Relaxed structures: BeCu2I4

In BeCu2I4, every I atom was replaced by Cl or Br. Each began in the structure of BeCu2I4, and the atoms and the lattice relaxed within its symmetry.

BeCu2I4 (I-42m), relaxed in TM (VASP):
{"group": "I-42m", "cell": {"a": 5.935, "c": 11.202}, "sites": [["Be", "2a", 0, 0, 0], ["Cu", "4d", 0, 0.5, 0.25], ["I", "8i", 0.2413, 0.2413, 0.8834]]}

BeCu2Br4 (I-42m), relaxed in LDA (GPAW):
{"group": "I-42m", "cell": {"a": 5.488, "c": 10.163}, "sites": [["Be", "2a", 0, 0, 0], ["Br", "8i", 0.2372, 0.2372, 0.8863], ["Cu", "4d", 0, 0.5, 0.25]]}

BeCu2Br4 (I-42m), relaxed in TM (VASP):
{"group": "I-42m", "cell": {"a": 5.575, "c": 10.28}, "sites": [["Be", "2a", 0, 0, 0], ["Br", "8i", 0.2356, 0.2356, 0.8875], ["Cu", "4d", 0, 0.5, 0.25]]}
